Relaxed structures: Fm-3m Al(111) on P63/mmc Ru(0001)

1 cell of Al(111) on 1 of Ru(0001), with [01-1] along [11-20]; the film is strained by −4.0% and −4.0% in the plane and +3.2% along its normal. The learned potential PET-MAD placed the film on the substrate, for up to three pairs of terminations. DFT then relaxed up to 6 Å on each side of the interface, with the rest of the substrate held and the rest of the film rigid, and the same atoms of each slab alone.

The interface (Al6Ru6), relaxed in r2SCAN+rVV10:
12
Lattice="2.6992 0 0 -1.3496 2.3375 0 0 0 38.4" pbc="T T F"
Ru 0.001 1.557 7.014
Ru 1.35 0.779 9.066
Ru -0.001 1.557 11.217
Ru 1.344 0.781 13.348
Ru 0.002 1.557 15.46
Ru 1.348 0.779 17.555
Al -0.002 1.56 19.634
Al 2.695 0.004 21.998
Al 1.319 0.798 24.361
Al -0.03 1.577 26.731
Al 2.674 0.017 29.096
Al 1.321 0.798 31.463

The strained slab of Fm-3m Al(111) alone (Al6), relaxed in r2SCAN+rVV10:
6
Lattice="2.6992 0 0 -1.3496 2.3375 0 0 0 25.6" pbc="T T F"
Al 0.006 1.558 6.804
Al -1.333 2.334 9.228
Al 1.357 0.783 11.621
Al 0.008 1.562 13.991
Al 0.013 0.002 16.356
Al 1.359 0.783 18.723
